Relaxed surfaces of Nd5Pd2Bi (I4/mcm)

Miller indices refer to the conventional cell with roughly a = 8.1 Å, c = 14.2 Å. A slab's termination, or an adsorbate's site, needn't be the most stable one. Unless it was free, the lattice is the bulk crystal's, which may come from another functional.

A (001) slab (4 Bi, 20 Nd and 8 Pd atoms), relaxed in r2SCAN with the first 16 atoms held:
32
Lattice="8.1759 0 0 0 8.1759 0 0 0 27.7368" pbc="T T F"
Nd 0 0 11.192
Pd 5.185 1.097 11.192
Pd 1.097 2.991 11.192
Nd 4.088 4.088 11.192
Pd 7.079 5.185 11.192
Pd 2.991 7.079 11.192
Nd 2.824 1.264 13.113
Nd 6.912 2.824 13.113
Nd 1.264 5.352 13.113
Nd 5.352 6.912 13.113
Bi 0 0 14.624
Bi 4.088 4.088 14.624
Nd 5.352 1.264 16.135
Nd 1.264 2.824 16.135
Nd 6.912 5.352 16.135
Nd 2.824 6.912 16.135
Bi 0 0 7.927
Bi 4.088 4.088 7.927
Nd 2.688 1.4 9.249
Nd 6.775 2.688 9.249
Nd 1.4 5.488 9.249
Nd 5.488 6.775 9.249
Nd 0 0 17.969
Nd 4.088 4.088 17.969
Pd 3.01 1.078 18.17
Pd 7.098 3.01 18.17
Pd 1.078 5.166 18.17
Pd 5.166 7.098 18.17
Nd 5.46 1.372 19.878
Nd 1.372 2.716 19.878
Nd 6.804 5.46 19.878
Nd 2.716 6.804 19.878

A (001) slab (8 Bi, 40 Nd and 16 Pd atoms), relaxed in r2SCAN:
64
Lattice="8.1759 0 0 0 16.3519 0 0 0 29.2481" pbc="T T F"
Bi 4.142 12.306 7.908
Bi 0.054 16.31 7.908
Nd 1.419 13.567 9.18
Nd 5.507 15.048 9.18
Nd 2.669 1.421 9.336
Nd 6.875 2.567 9.328
Nd 1.429 5.369 9.347
Nd 5.517 6.895 9.347
Nd 2.787 9.697 9.328
Nd 6.757 10.842 9.336
Pd 5.1 1.114 11.122
Pd 1.078 3.03 11.119
Pd 7.12 5.173 11.055
Pd 3.032 7.091 11.055
Pd 5.166 9.234 11.119
Pd 1.012 11.15 11.122
Nd 4.232 4.157 11.228
Nd 0.144 8.107 11.228
Pd 7.074 13.322 11.17
Pd 2.986 15.294 11.17
Nd 4.212 12.476 11.257
Nd 0.124 16.14 11.257
Nd 2.775 1.4 13.107
Nd 6.915 2.716 13.075
Nd 1.278 5.271 13.096
Nd 5.366 6.993 13.096
Nd 2.827 9.548 13.075
Nd 6.863 10.864 13.107
Nd 1.266 13.391 13.131
Nd 5.354 15.224 13.131
Bi 4.088 4.143 14.624
Bi 0 8.121 14.624
Bi 4.088 12.293 14.624
Bi 0 16.323 14.624
Nd 5.4 1.4 16.141
Nd 1.312 10.864 16.141
Nd 6.91 13.391 16.118
Nd 2.822 15.224 16.118
Nd 1.261 2.716 16.174
Nd 6.898 5.271 16.153
Nd 2.81 6.993 16.153
Nd 5.349 9.548 16.174
Nd 3.944 4.157 18.02
Nd 8.032 8.107 18.02
Nd 3.964 12.476 17.991
Nd 8.052 16.14 17.991
Pd 3.076 1.114 18.127
Pd 7.098 3.03 18.129
Pd 3.01 9.234 18.129
Pd 7.164 11.15 18.127
Pd 1.102 13.322 18.078
Pd 5.19 15.294 18.078
Pd 1.056 5.173 18.193
Pd 5.144 7.091 18.193
Nd 5.507 1.421 19.912
Nd 1.301 2.567 19.92
Nd 6.747 5.369 19.902
Nd 2.659 6.895 19.902
Nd 5.389 9.697 19.92
Nd 1.419 10.842 19.912
Nd 6.757 13.567 20.068
Nd 2.669 15.048 20.068
Bi 4.034 12.306 21.34
Bi 8.122 16.31 21.34

A (112) slab (6 Bi, 30 Nd and 12 Pd atoms), relaxed in r2SCAN:
48
Lattice="8.9743 0 0 0 11.5625 0 0 0 28.7855" pbc="T T F"
Nd 8.613 11.319 8.096
Nd 1.666 3.006 8.55
Pd 7.878 2.588 8.78
Nd 5.831 4.875 8.786
Nd 5.375 1.241 9.029
Bi 2.451 11.444 9.724
Bi 2.702 5.84 9.837
Nd 0.604 8.407 9.829
Nd 4.495 8.696 10.009
Pd 7.052 10.263 10.121
Pd 6.951 7.151 10.185
Pd 6.067 3.048 11.137
Nd 8.633 4.777 11.184
Nd 8.477 1.236 11.284
Nd 3.1 2.856 11.789
Nd 5.204 5.818 12.24
Nd 5.25 11.376 12.296
Nd 7.464 8.635 12.644
Nd 1.851 10.496 13.002
Nd 1.91 6.981 13.099
Pd 4.341 8.726 13.212
Nd 5.981 2.868 14.19
Bi 7.875 0.024 14.393
Pd 3.388 1.26 14.393
Pd 3.388 4.493 14.393
Bi 7.875 5.745 14.393
Nd 0.795 2.868 14.595
Pd 2.435 8.726 15.574
Nd 4.866 6.981 15.687
Nd 4.924 10.496 15.784
Nd 8.286 8.635 16.141
Nd 1.572 5.818 16.546
Nd 1.526 11.376 16.49
Nd 3.676 2.856 16.997
Nd 7.273 1.236 17.501
Pd 0.709 3.048 17.649
Nd 7.117 4.777 17.601
Pd 8.799 7.151 18.601
Pd 8.698 10.263 18.664
Nd 2.281 8.696 18.776
Bi 4.073 5.84 18.949
Nd 6.172 8.407 18.956
Bi 4.324 11.444 19.061
Nd 1.401 1.241 19.756
Pd 7.872 2.588 20.006
Nd 0.945 4.875 19.999
Nd 5.11 3.006 20.236
Nd 7.137 11.319 20.69

A (102) slab (8 Bi, 40 Nd and 16 Pd atoms), relaxed in r2SCAN:
64
Lattice="8.1759 0 0 0 21.3505 0 0 0 24.8167" pbc="T T F"
Nd 6.911 0.858 8
Pd 6.822 3.788 8.015
Nd 1.265 11.533 8
Pd 1.354 14.463 8.015
Nd 5.648 6.422 8.343
Nd 2.528 17.097 8.343
Bi 0.054 8.473 8.42
Bi 8.122 19.148 8.42
Nd 3.898 3.186 8.475
Nd 4.278 13.861 8.475
Nd 5.526 10.391 8.891
Nd 2.65 21.067 8.891
Nd 1.092 5.343 9.04
Nd 7.084 16.019 9.04
Pd 1.065 2.232 9.269
Pd 7.111 12.907 9.269
Pd 5.068 0.852 10.247
Pd 3.107 11.527 10.247
Nd 2.826 8.479 10.333
Nd 5.35 19.155 10.333
Nd 6.856 3.391 10.793
Nd 1.32 14.066 10.793
Bi 4.045 5.36 11.006
Bi 4.131 16.035 11.006
Nd 0.013 10.627 11.217
Nd 8.163 21.302 11.217
Nd 6.997 7.254 11.506
Nd 1.179 17.929 11.506
Nd 2.777 2.212 11.771
Pd 5.232 9.812 11.764
Nd 5.399 12.888 11.771
Pd 2.944 20.488 11.764
Nd 1.311 5.332 13.046
Nd 6.865 16.007 13.046
Pd 1.144 8.407 13.053
Pd 7.032 19.082 13.053
Nd 5.267 0.291 13.311
Nd 2.909 10.966 13.311
Nd 4.101 7.593 13.6
Nd 4.075 18.268 13.6
Bi 0.043 2.185 13.811
Bi 8.133 12.86 13.811
Nd 5.408 4.153 14.023
Nd 2.768 14.829 14.023
Nd 6.913 9.74 14.484
Nd 1.262 20.415 14.484
Pd 7.195 6.692 14.57
Pd 0.981 17.368 14.57
Pd 3.023 5.312 15.547
Pd 5.153 15.988 15.547
Nd 2.996 2.201 15.777
Nd 5.18 12.876 15.777
Nd 1.438 7.828 15.926
Nd 6.738 18.503 15.926
Nd 0.19 4.358 16.341
Nd 7.986 15.034 16.341
Bi 4.142 9.747 16.396
Bi 4.034 20.422 16.396
Nd 6.616 1.122 16.474
Nd 1.56 11.798 16.474
Pd 5.442 3.756 16.802
Nd 5.353 6.687 16.816
Pd 2.734 14.432 16.802
Nd 2.823 17.362 16.816

A (103) slab (6 Bi, 30 Nd and 12 Pd atoms), relaxed in r2SCAN with the first 19 atoms held:
48
Lattice="8.1759 0 0 -4.088 14.0541 0 0 0 27.6205" pbc="T T F"
Bi 4.088 1.461 11.814
Nd 5.352 4.664 11.753
Nd 1.264 12.313 11.874
Pd 5.185 7.662 12.276
Nd 1.264 3.302 12.515
Nd 0 6.705 12.812
Nd -1.264 10.107 13.109
Pd 2.991 5.747 13.348
Nd 6.912 1.097 13.75
Bi 4.088 11.948 13.81
Nd 2.824 8.746 13.871
Pd -1.097 4.095 14.273
Nd -1.264 13.789 14.512
Nd 4.088 3.138 14.809
Nd 5.352 6.54 15.105
Pd 1.097 2.18 15.344
Nd 1.264 11.584 15.746
Bi 0 8.381 15.807
Nd 1.264 5.178 15.867
Nd -2.723 11.725 8.007
Pd 1.369 0.514 8.504
Nd 1.322 10.522 8.668
Nd 0.222 13.943 8.699
Nd 2.538 3.042 9.328
Pd 3.023 12.822 9.401
Bi -0.043 5.061 9.765
Nd -1.436 8.117 9.843
Nd 7.073 1.852 9.863
Pd -1.065 11.142 10.226
Nd 2.705 6.92 10.519
Nd 4.062 10.296 10.925
Nd -2.703 13.665 11.174
Pd 1.091 9.258 11.283
Pd 5.155 0.578 16.297
Nd -2.746 10.231 16.465
Nd 4.092 13.628 16.712
Nd 6.796 2.92 17.212
Pd -1.05 12.7 17.421
Bi 4.057 4.793 17.833
Nd 2.957 7.968 17.78
Nd 2.628 1.779 17.858
Pd 3 11.039 18.183
Nd -1.536 6.83 18.323
Nd 0.193 10.015 18.806
Nd 1.36 13.491 18.967
Pd 5.408 9.332 19.118
Bi -0.03 1.181 19.68
Nd -2.843 12.232 19.685
